Relaxed structures: amorphous Sc0.9Sr0.1O1.24N0.14 on GaN

The learned potential PET-MAD made the insulator by melting and quenching. DFT then relaxed each cell, the stacks only partly.

A periodic stack with two interfaces, and hydrogen caps where the channel is cut (Ga120H18N128O68Sc44Sr5), relaxed in r2SCAN:
383
Lattice="9.5674 5.5237 0 -9.5674 5.5237 0 0 0 47.1096" pbc="T T T"
Ga 0.01 0.033 0.015
Ga -1.593 2.786 0.02
Ga 1.567 2.808 0.007
Ga -1.6 8.327 0.062
Ga -4.791 2.784 0.335
N 3.181 1.863 0.647
N -7.963 4.635 0.65
N -4.795 4.646 0.607
N -1.613 4.637 0.64
N 4.748 4.634 0.604
N 7.963 4.646 0.638
N -3.204 7.414 0.647
N 0 7.402 0.64
N 3.166 7.383 0.606
N -3.2 1.854 0.662
N -0.012 1.857 0.681
N 1.578 4.659 0.653
Ga -3.171 1.83 2.625
Ga 0.005 1.842 2.599
Ga 3.188 1.848 2.581
Ga -7.972 4.61 2.587
Ga -4.786 4.634 2.608
Ga -1.592 4.61 2.582
Ga 1.593 4.61 2.579
Ga 4.775 4.606 2.557
Ga 7.974 4.611 2.585
Ga 3.166 7.35 2.603
Ga -3.194 7.376 2.588
Ga -0.001 7.366 2.588
N 0 0 3.237
N -4.784 2.762 3.237
N -1.595 2.762 3.237
N 1.595 2.762 3.237
N 4.784 2.762 3.237
N -6.378 5.524 3.237
N -3.189 5.524 3.237
N 0 5.524 3.237
N 3.189 5.524 3.237
N 6.378 5.524 3.237
N -1.595 8.286 3.237
N 1.595 8.286 3.237
Ga 0 0 5.194
Ga -4.784 2.762 5.194
Ga -1.595 2.762 5.194
Ga 1.595 2.762 5.194
Ga 4.784 2.762 5.194
Ga -6.378 5.524 5.194
Ga -3.189 5.524 5.194
Ga 0 5.524 5.194
Ga 3.189 5.524 5.194
Ga 6.378 5.524 5.194
Ga -1.595 8.286 5.194
Ga 1.595 8.286 5.194
N -3.189 1.841 5.835
N 0 1.841 5.835
N 3.189 1.841 5.835
N -7.973 4.603 5.835
N -4.784 4.603 5.835
N -1.595 4.603 5.835
N 1.595 4.603 5.835
N 4.784 4.603 5.835
N 7.973 4.603 5.835
N -3.189 7.365 5.835
N 0 7.365 5.835
N 3.189 7.365 5.835
Ga -3.189 1.841 7.792
Ga 0 1.841 7.792
Ga 3.189 1.841 7.792
Ga -7.973 4.603 7.792
Ga -4.784 4.603 7.792
Ga -1.595 4.603 7.792
Ga 1.595 4.603 7.792
Ga 4.784 4.603 7.792
Ga 7.973 4.603 7.792
Ga -3.189 7.365 7.792
Ga 0 7.365 7.792
Ga 3.189 7.365 7.792
N 0 0 8.432
N -4.784 2.762 8.432
N -1.595 2.762 8.432
N 1.595 2.762 8.432
N 4.784 2.762 8.432
N -6.378 5.524 8.432
N -3.189 5.524 8.432
N 0 5.524 8.432
N 3.189 5.524 8.432
N 6.378 5.524 8.432
N -1.595 8.286 8.432
N 1.595 8.286 8.432
Ga 0 0 10.389
Ga -4.784 2.762 10.389
Ga -1.595 2.762 10.389
Ga 1.595 2.762 10.389
Ga 4.784 2.762 10.389
Ga -6.378 5.524 10.389
Ga -3.189 5.524 10.389
Ga 0 5.524 10.389
Ga 3.189 5.524 10.389
Ga 6.378 5.524 10.389
Ga -1.595 8.286 10.389
Ga 1.595 8.286 10.389
N -3.189 1.841 11.029
N 0 1.841 11.029
N 3.189 1.841 11.029
N -7.973 4.603 11.029
N -4.784 4.603 11.029
N -1.595 4.603 11.029
N 1.595 4.603 11.029
N 4.784 4.603 11.029
N 7.973 4.603 11.029
N -3.189 7.365 11.029
N 0 7.365 11.029
N 3.189 7.365 11.029
H -3.189 1.841 12.049
H 0 1.841 12.049
H 3.189 1.841 12.049
H -7.973 4.603 12.049
H -1.595 4.603 12.049
H 4.784 4.603 12.049
H -3.189 7.365 12.049
H 0 7.365 12.049
H 3.189 7.365 12.049
H -3.189 1.841 16.009
H 0 1.841 16.009
H 3.189 1.841 16.009
H -7.973 4.603 16.009
H -1.595 4.603 16.009
H 4.784 4.603 16.009
H -3.189 7.365 16.009
H 0 7.365 16.009
H 3.189 7.365 16.009
N -3.189 1.841 17.029
N 0 1.841 17.029
N 3.189 1.841 17.029
N -7.973 4.603 17.029
N -4.784 4.603 17.029
N -1.595 4.603 17.029
N 1.595 4.603 17.029
N 4.784 4.603 17.029
N 7.973 4.603 17.029
N -3.189 7.365 17.029
N 0 7.365 17.029
N 3.189 7.365 17.029
Ga 0 0 17.669
Ga -4.784 2.762 17.669
Ga -1.595 2.762 17.669
Ga 1.595 2.762 17.669
Ga 4.784 2.762 17.669
Ga -6.378 5.524 17.669
Ga -3.189 5.524 17.669
Ga 0 5.524 17.669
Ga 3.189 5.524 17.669
Ga 6.378 5.524 17.669
Ga -1.595 8.286 17.669
Ga 1.595 8.286 17.669
N 0 0 19.626
N -4.784 2.762 19.626
N -1.595 2.762 19.626
N 1.595 2.762 19.626
N 4.784 2.762 19.626
N -6.378 5.524 19.626
N -3.189 5.524 19.626
N 0 5.524 19.626
N 3.189 5.524 19.626
N 6.378 5.524 19.626
N -1.595 8.286 19.626
N 1.595 8.286 19.626
Ga -3.189 1.841 20.266
Ga 0 1.841 20.266
Ga 3.189 1.841 20.266
Ga -7.973 4.603 20.266
Ga -4.784 4.603 20.266
Ga -1.595 4.603 20.266
Ga 1.595 4.603 20.266
Ga 4.784 4.603 20.266
Ga 7.973 4.603 20.266
Ga -3.189 7.365 20.266
Ga 0 7.365 20.266
Ga 3.189 7.365 20.266
N -3.189 1.841 22.223
N 0 1.841 22.223
N 3.189 1.841 22.223
N -7.973 4.603 22.223
N -4.784 4.603 22.223
N -1.595 4.603 22.223
N 1.595 4.603 22.223
N 4.784 4.603 22.223
N 7.973 4.603 22.223
N -3.189 7.365 22.223
N 0 7.365 22.223
N 3.189 7.365 22.223
Ga 0 0 22.863
Ga -4.784 2.762 22.863
Ga -1.595 2.762 22.863
Ga 1.595 2.762 22.863
Ga 4.784 2.762 22.863
Ga -6.378 5.524 22.863
Ga -3.189 5.524 22.863
Ga 0 5.524 22.863
Ga 3.189 5.524 22.863
Ga 6.378 5.524 22.863
Ga -1.595 8.286 22.863
Ga 1.595 8.286 22.863
N 0 0 24.82
N -4.784 2.762 24.82
N -1.595 2.762 24.82
N 1.595 2.762 24.82
N 4.784 2.762 24.82
N -6.378 5.524 24.82
N -3.189 5.524 24.82
N 0 5.524 24.82
N 3.189 5.524 24.82
N 6.378 5.524 24.82
N -1.595 8.286 24.82
N 1.595 8.286 24.82
Ga -3.16 1.826 25.434
Ga -4.777 4.63 25.435
Ga 3.167 7.351 25.445
Ga 0.004 1.837 25.464
Ga 3.192 1.842 25.48
Ga -1.592 4.607 25.493
Ga 1.587 4.601 25.473
Ga 4.781 4.592 25.477
Ga -3.186 7.367 25.493
Ga -0.001 7.361 25.488
Ga -1.588 10.115 25.462
Ga 1.595 10.124 25.475
N 0.011 1.816 27.388
N -4.76 4.591 27.397
N -1.577 4.591 27.431
N 1.597 4.585 27.413
N 4.774 4.56 27.421
N -6.372 7.33 27.436
N -3.178 7.348 27.428
N 0.032 7.342 27.444
N 3.2 7.331 27.447
N 6.413 7.327 27.428
N -1.589 10.082 27.381
N 1.62 10.093 27.41
Ga -4.751 2.742 27.697
Ga 1.589 2.744 28.025
Ga 6.383 5.446 28.037
Ga -1.55 2.764 28.07
Ga -6.358 5.481 28.057
Ga 0.015 5.499 28.106
Ga 3.199 5.465 28.091
Ga -4.77 8.235 28.099
Ga -1.579 8.256 28.08
Ga 1.601 8.281 28.102
Ga -0.006 11.01 28.066
Ga -3.162 5.506 28.193
O -1.435 2.646 29.901
O 1.589 2.737 29.906
O 6.434 5.344 29.855
O -6.31 5.383 29.918
O 3.06 5.394 29.916
O -1.489 8.179 29.946
N -0.015 10.948 29.917
N -3.23 5.549 30.015
O 0.065 5.496 29.975
O -4.846 8.224 29.964
O 1.71 8.216 29.983
Sc -7.989 6.385 30.807
Sc 7.836 6.383 30.829
Sc -1.675 6.259 30.998
Sc 0.012 9.258 31.046
Sc 3.181 3.628 31.094
Sc 1.747 6.405 31.056
Sc -3.185 9.127 31.092
Sc -0.051 3.48 31.161
Sc -4.687 6.332 31.214
Sc -6.279 3.715 31.272
O -7.82 4.624 32.129
O 1.591 4.628 32.134
O 3.073 1.784 32.156
O 4.73 4.367 32.185
N -1.592 9.882 32.234
N 0.112 1.611 32.304
N -3.02 7.319 32.334
O 3.227 7.397 32.291
O -5.012 4.648 32.384
O -1.168 4.63 32.418
O 6.621 6.913 32.54
O 0.203 7.252 32.538
Sc 4.815 6.2 32.966
Sc 8.269 6.076 33.521
Sc -1.517 8.174 33.496
Sc 0.267 5.293 33.596
Sc -7.957 6.308 33.602
Sr -3.163 4.545 33.845
Sr 4.625 2.914 34.197
Sr 2.033 8.678 34.297
N 0.296 10.417 34.491
O 4.605 5.608 34.833
O -1.082 6.163 34.945
O 2.616 1.545 35.219
O 1.032 4.303 35.23
O -4.033 6.327 35.234
O 7.833 6.519 35.417
O -2.291 8.786 35.357
Sc -0.948 10.264 36.048
O -6.321 4.213 36.23
Sc -2.443 7.036 36.307
Sc -5.59 6.063 36.43
Sc 1.878 2.887 36.585
O 4.167 3.265 36.733
Sc 0.035 5.396 36.661
O -3.702 3.22 36.83
Sc 4.707 5.248 36.793
Sc -2.046 2.022 37.052
O -1.34 4.19 37.361
O -0.646 7.145 37.46
Sc 4.039 8.495 37.518
O 0.199 1.957 37.552
O 3.365 6.613 37.569
O 0.182 10.023 37.646
O 6.426 5.86 37.662
O 1.376 4.439 37.894
O -3.794 6.387 37.878
O -6.661 6.919 38.15
Sc -3.057 4.413 38.438
Sc -8.418 5.932 38.713
Sc -5.008 8.039 38.683
Sc 0.15 8.42 38.879
O -2.214 2.412 39.141
Sc -0.253 3.302 39.094
O 4.361 4.518 39.142
O -4.919 3.859 39.235
Sc 2.58 5.466 39.154
Sc 6.244 6.234 39.685
O 1.492 7.048 39.915
O -1.69 4.988 40.059
N 1.008 9.96 40.195
O 0.457 1.701 40.285
O 1.144 4.366 40.409
O 7.55 5.011 40.543
O -3.968 7.69 40.457
O -0.864 7.767 40.541
Sc -0.045 5.904 41.006
Sc -3.189 5.925 41.057
O 4.918 6.885 41.1
Sc -5.223 3.247 41.182
Sc -2.455 8.733 41.308
Sc 9.357 5.641 41.443
Sc 1.213 8.446 41.537
Sc 1.435 2.864 41.754
O -3.979 4.455 42.019
O 2.81 9.063 42.53
O -2.238 6.673 42.631
O 0.862 6.527 42.712
O 0.059 3.606 42.946
O 2.883 3.626 42.932
O -1.315 0.835 43.001
O 1.547 1.047 42.968
O 0.003 9.359 42.974
O -3.071 9.269 43.11
Sr 4.699 5.404 43.385
Sr -2.242 4.282 43.715
Sc -7.763 4.638 44.019
Sc 1.477 4.715 44.2
Sc 7.898 4.825 44.219
Sc -0.121 1.905 44.289
Sc 3.002 2.03 44.301
Sc -3.167 7.532 44.313
Sc 0.069 7.51 44.276
O -6.498 5.64 45.209
O 3.018 5.604 45.166
O -0.017 5.725 45.249
O -4.846 8.192 45.223
O 1.487 8.494 45.249
O -1.602 2.706 45.336
N 1.516 2.896 45.268
O -9.523 5.54 45.266
O 6.365 5.539 45.253
O -3.189 5.779 45.273
O -1.581 8.36 45.273
Ga 3.157 5.531 46.981
Ga 4.753 2.792 47.088
Ga 6.346 5.543 47.055
Ga -6.403 5.573 47.057
Ga -3.181 5.578 47.071
Ga -0.02 5.551 47.102
Ga 1.581 8.341 47.09

A periodic stack with two interfaces, and hydrogen caps where the channel is cut (Ga120H18N128O68Sc44Sr5), relaxed in r2SCAN:
383
Lattice="9.5674 5.5237 0 -9.5674 5.5237 0 0 0 47.1387" pbc="T T T"
Ga -1.617 2.801 0.038
Ga -6.359 5.531 0.025
Ga 6.37 5.554 0.024
Ga -1.606 8.307 0.035
Ga 1.596 8.295 0.046
Ga -0.004 0.016 0.068
N -3.197 1.863 0.647
N 0.005 1.874 0.627
N 3.186 1.867 0.61
N -7.969 4.62 0.647
N -1.599 4.637 0.635
N 1.591 4.634 0.616
N 4.769 4.629 0.61
N -3.198 7.387 0.63
N -0.009 7.374 0.633
N 3.186 7.363 0.624
N -4.782 4.63 0.659
N 7.963 4.627 0.657
Ga -3.194 1.847 2.592
Ga 3.191 1.845 2.582
Ga 0 1.85 2.594
Ga -7.968 4.604 2.605
Ga -4.778 4.605 2.588
Ga -1.599 4.613 2.583
Ga 1.595 4.612 2.581
Ga 4.778 4.607 2.578
Ga 7.968 4.605 2.607
Ga -3.193 7.362 2.58
Ga -0.002 7.363 2.593
Ga 3.194 7.362 2.577
N 0 0 3.237
N -4.784 2.762 3.237
N -1.595 2.762 3.237
N 1.595 2.762 3.237
N 4.784 2.762 3.237
N -6.378 5.524 3.237
N -3.189 5.524 3.237
N 0 5.524 3.237
N 3.189 5.524 3.237
N 6.378 5.524 3.237
N -1.595 8.286 3.237
N 1.595 8.286 3.237
Ga 0 0 5.194
Ga -4.784 2.762 5.194
Ga -1.595 2.762 5.194
Ga 1.595 2.762 5.194
Ga 4.784 2.762 5.194
Ga -6.378 5.524 5.194
Ga -3.189 5.524 5.194
Ga 0 5.524 5.194
Ga 3.189 5.524 5.194
Ga 6.378 5.524 5.194
Ga -1.595 8.286 5.194
Ga 1.595 8.286 5.194
N -3.189 1.841 5.835
N 0 1.841 5.835
N 3.189 1.841 5.835
N -7.973 4.603 5.835
N -4.784 4.603 5.835
N -1.595 4.603 5.835
N 1.595 4.603 5.835
N 4.784 4.603 5.835
N 7.973 4.603 5.835
N -3.189 7.365 5.835
N 0 7.365 5.835
N 3.189 7.365 5.835
Ga -3.189 1.841 7.791
Ga 0 1.841 7.791
Ga 3.189 1.841 7.791
Ga -7.973 4.603 7.791
Ga -4.784 4.603 7.791
Ga -1.595 4.603 7.791
Ga 1.595 4.603 7.791
Ga 4.784 4.603 7.791
Ga 7.973 4.603 7.791
Ga -3.189 7.365 7.791
Ga 0 7.365 7.791
Ga 3.189 7.365 7.791
N 0 0 8.432
N -4.784 2.762 8.432
N -1.595 2.762 8.432
N 1.595 2.762 8.432
N 4.784 2.762 8.432
N -6.378 5.524 8.432
N -3.189 5.524 8.432
N 0 5.524 8.432
N 3.189 5.524 8.432
N 6.378 5.524 8.432
N -1.595 8.286 8.432
N 1.595 8.286 8.432
Ga 0 0 10.389
Ga -4.784 2.762 10.389
Ga -1.595 2.762 10.389
Ga 1.595 2.762 10.389
Ga 4.784 2.762 10.389
Ga -6.378 5.524 10.389
Ga -3.189 5.524 10.389
Ga 0 5.524 10.389
Ga 3.189 5.524 10.389
Ga 6.378 5.524 10.389
Ga -1.595 8.286 10.389
Ga 1.595 8.286 10.389
N -3.189 1.841 11.029
N 0 1.841 11.029
N 3.189 1.841 11.029
N -7.973 4.603 11.029
N -4.784 4.603 11.029
N -1.595 4.603 11.029
N 1.595 4.603 11.029
N 4.784 4.603 11.029
N 7.973 4.603 11.029
N -3.189 7.365 11.029
N 0 7.365 11.029
N 3.189 7.365 11.029
H -3.189 1.841 12.049
H 0 1.841 12.049
H 3.189 1.841 12.049
H -7.973 4.603 12.049
H -1.595 4.603 12.049
H 4.784 4.603 12.049
H -3.189 7.365 12.049
H 0 7.365 12.049
H 3.189 7.365 12.049
H -3.189 1.841 16.009
H 0 1.841 16.009
H 3.189 1.841 16.009
H -7.973 4.603 16.009
H -1.595 4.603 16.009
H 4.784 4.603 16.009
H -3.189 7.365 16.009
H 0 7.365 16.009
H 3.189 7.365 16.009
N -3.189 1.841 17.029
N 0 1.841 17.029
N 3.189 1.841 17.029
N -7.973 4.603 17.029
N -4.784 4.603 17.029
N -1.595 4.603 17.029
N 1.595 4.603 17.029
N 4.784 4.603 17.029
N 7.973 4.603 17.029
N -3.189 7.365 17.029
N 0 7.365 17.029
N 3.189 7.365 17.029
Ga 0 0 17.669
Ga -4.784 2.762 17.669
Ga -1.595 2.762 17.669
Ga 1.595 2.762 17.669
Ga 4.784 2.762 17.669
Ga -6.378 5.524 17.669
Ga -3.189 5.524 17.669
Ga 0 5.524 17.669
Ga 3.189 5.524 17.669
Ga 6.378 5.524 17.669
Ga -1.595 8.286 17.669
Ga 1.595 8.286 17.669
N 0 0 19.626
N -4.784 2.762 19.626
N -1.595 2.762 19.626
N 1.595 2.762 19.626
N 4.784 2.762 19.626
N -6.378 5.524 19.626
N -3.189 5.524 19.626
N 0 5.524 19.626
N 3.189 5.524 19.626
N 6.378 5.524 19.626
N -1.595 8.286 19.626
N 1.595 8.286 19.626
Ga -3.189 1.841 20.266
Ga 0 1.841 20.266
Ga 3.189 1.841 20.266
Ga -7.973 4.603 20.266
Ga -4.784 4.603 20.266
Ga -1.595 4.603 20.266
Ga 1.595 4.603 20.266
Ga 4.784 4.603 20.266
Ga 7.973 4.603 20.266
Ga -3.189 7.365 20.266
Ga 0 7.365 20.266
Ga 3.189 7.365 20.266
N -3.189 1.841 22.223
N 0 1.841 22.223
N 3.189 1.841 22.223
N -7.973 4.603 22.223
N -4.784 4.603 22.223
N -1.595 4.603 22.223
N 1.595 4.603 22.223
N 4.784 4.603 22.223
N 7.973 4.603 22.223
N -3.189 7.365 22.223
N 0 7.365 22.223
N 3.189 7.365 22.223
Ga 0 0 22.863
Ga -4.784 2.762 22.863
Ga -1.595 2.762 22.863
Ga 1.595 2.762 22.863
Ga 4.784 2.762 22.863
Ga -6.378 5.524 22.863
Ga -3.189 5.524 22.863
Ga 0 5.524 22.863
Ga 3.189 5.524 22.863
Ga 6.378 5.524 22.863
Ga -1.595 8.286 22.863
Ga 1.595 8.286 22.863
N 0 0 24.82
N -4.784 2.762 24.82
N -1.595 2.762 24.82
N 1.595 2.762 24.82
N 4.784 2.762 24.82
N -6.378 5.524 24.82
N -3.189 5.524 24.82
N 0 5.524 24.82
N 3.189 5.524 24.82
N 6.378 5.524 24.82
N -1.595 8.286 24.82
N 1.595 8.286 24.82
Ga 0 1.841 25.468
Ga 3.191 1.845 25.482
Ga -7.972 4.602 25.455
Ga -4.779 4.6 25.471
Ga -1.599 4.6 25.476
Ga 1.598 4.602 25.474
Ga 4.786 4.599 25.476
Ga -3.192 7.365 25.481
Ga -0.008 7.365 25.471
Ga 3.194 7.36 25.483
Ga 6.382 7.36 25.468
Ga -1.594 10.123 25.485
N 0.018 1.825 27.407
N -4.778 4.589 27.426
N -1.607 4.596 27.432
N 1.598 4.588 27.436
N 4.782 4.565 27.409
N -3.207 7.346 27.44
N -0.023 7.344 27.424
N 6.392 7.338 27.384
N -1.569 10.091 27.436
N 1.614 10.101 27.395
N 3.197 7.336 27.456
N -6.377 7.353 27.46
Ga -6.376 5.494 28.021
Ga -0.004 5.501 28.026
Ga 1.587 8.257 28.021
Ga 0.016 11.024 28.043
Ga -1.596 2.726 28.08
Ga 1.586 2.748 28.068
Ga -3.198 5.511 28.081
Ga 3.22 5.49 28.091
Ga 6.391 5.493 28.11
Ga 4.819 8.248 28.061
Ga -4.775 8.28 28.099
Ga -1.624 8.269 28.109
N -1.499 2.735 29.948
O -4.569 2.836 29.879
O 3.19 5.249 29.931
N 6.292 5.446 29.931
O -6.34 5.466 29.928
O 0.019 5.48 29.927
O -9.252 5.602 29.864
O -1.748 7.992 29.946
O 1.353 8.337 29.851
O 1.638 2.758 29.986
O -3.212 5.49 29.995
O -4.795 8.169 30.004
Sc -0.016 1.74 30.908
Sc -1.64 4.52 30.914
Sc 6.441 7.184 30.876
Sc -0.11 7.416 30.931
Sc 1.637 9.989 30.938
Sc -4.813 4.446 31.04
Sc 1.676 4.702 31.026
Sc -6.348 7.299 31.01
Sc 4.91 4.696 31.052
Sc -3.198 7.326 31.272
O -3.159 3.498 32.245
O -4.955 6.309 32.178
O -1.534 6.31 32.169
O 1.243 6.357 32.216
O 2.991 3.541 32.314
O -0.008 3.665 32.332
O -7.981 6.374 32.337
O 5.056 6.372 32.284
O 0.256 9.139 32.27
O -1.327 1.086 32.373
N -6.298 3.734 32.385
O -3.708 8.865 32.504
Sc 4.732 7.966 33.371
Sc 1.64 8.067 33.379
Sc -0.155 10.862 33.532
Sc -1.66 2.737 33.614
Sc -0.138 5.515 33.573
Sc 1.527 2.672 33.786
Sc 4.413 3.296 33.797
Sc -6.263 5.395 33.764
O -6.343 7.376 34.5
O 3.16 7.371 34.579
O 1.56 9.845 34.649
O 0.009 1.655 34.672
O -3.251 2.079 34.688
O -1.292 4.319 34.817
O 1.496 4.419 34.802
O 0.484 6.935 34.791
O 8.134 4.925 35.067
O -5.272 4.361 35.244
O 4.616 4.707 35.282
Sc 6.373 5.775 35.45
Sc 2.835 5.694 35.712
Sc 2.809 8.851 36.035
Sr -0.873 8.262 36.111
Sc -0.094 4.743 36.508
Sc -0.473 1.091 36.636
Sr -3.264 3.683 36.669
O 7.104 6.557 37.111
O 3.627 7.254 37.118
O -1.636 5.798 37.179
O -0.212 2.96 37.45
O 1.648 5.4 37.404
O 1.292 8.629 37.634
O -1.781 9.111 38.149
N -8.768 5.98 38.186
Sc 2.197 7.028 38.439
Sr -3.177 6.887 38.596
O -4.984 4.943 38.809
Sc 0.944 2.307 39.014
Sc -0.071 9.49 39.039
Sc -6.859 5.501 39.109
Sr 6.545 5.587 39.28
O 2.888 1.853 39.787
O -2.908 2.246 40.327
O 2.886 7.413 40.267
O -0.126 7.844 40.41
O -3.55 8.216 40.57
O 1.639 10.061 40.569
O 0.019 1.974 40.715
O -1.232 10.291 40.674
Sr -4.851 3.396 40.869
Sc -5.375 7.884 41.398
Sc 1.551 8.105 41.504
Sc -1.785 8.489 41.499
Sc 0.29 0.193 41.598
Sc -1.621 2.619 41.67
N 3.258 3.618 42.884
N -4.911 6.54 42.925
O -3.077 3.631 42.968
O 3.017 9.115 43.017
O 0.01 9.297 43.044
O -1.43 1.035 43.056
O -0.137 3.661 43.11
O 1.511 6.622 43.062
O -1.588 6.711 43.062
O -3.022 9.276 43.12
O 1.447 0.86 43.22
O 4.811 6.514 43.177
Sc 1.631 4.617 43.777
Sc 4.758 4.63 43.931
Sc 3.175 1.88 44.129
Sc -4.771 4.682 44.087
Sc -1.646 4.743 44.108
Sc -3.29 7.36 44.099
Sc -3.295 1.91 44.245
Sc -7.926 4.6 44.23
Sc 7.961 4.68 44.228
Sc -0.038 7.386 44.221
Sc 3.251 7.378 44.173
Sc 0.01 1.95 44.306
N -4.816 2.834 45.227
O 4.762 2.842 45.249
O 1.589 2.883 45.248
O 3.136 5.482 45.178
N -3.22 5.577 45.181
O -0.01 5.574 45.227
O -0.007 0.031 45.336
O -1.602 2.827 45.309
O -6.402 5.533 45.281
O 6.425 5.565 45.282
O 1.549 8.317 45.315
O -1.565 8.399 45.308
Ga -3.206 5.54 47.048
Ga -4.792 2.804 47.082
Ga 1.599 2.806 47.134
Ga 4.791 2.788 47.117
Ga -0.011 5.535 47.116
Ga 3.178 5.536 47.067
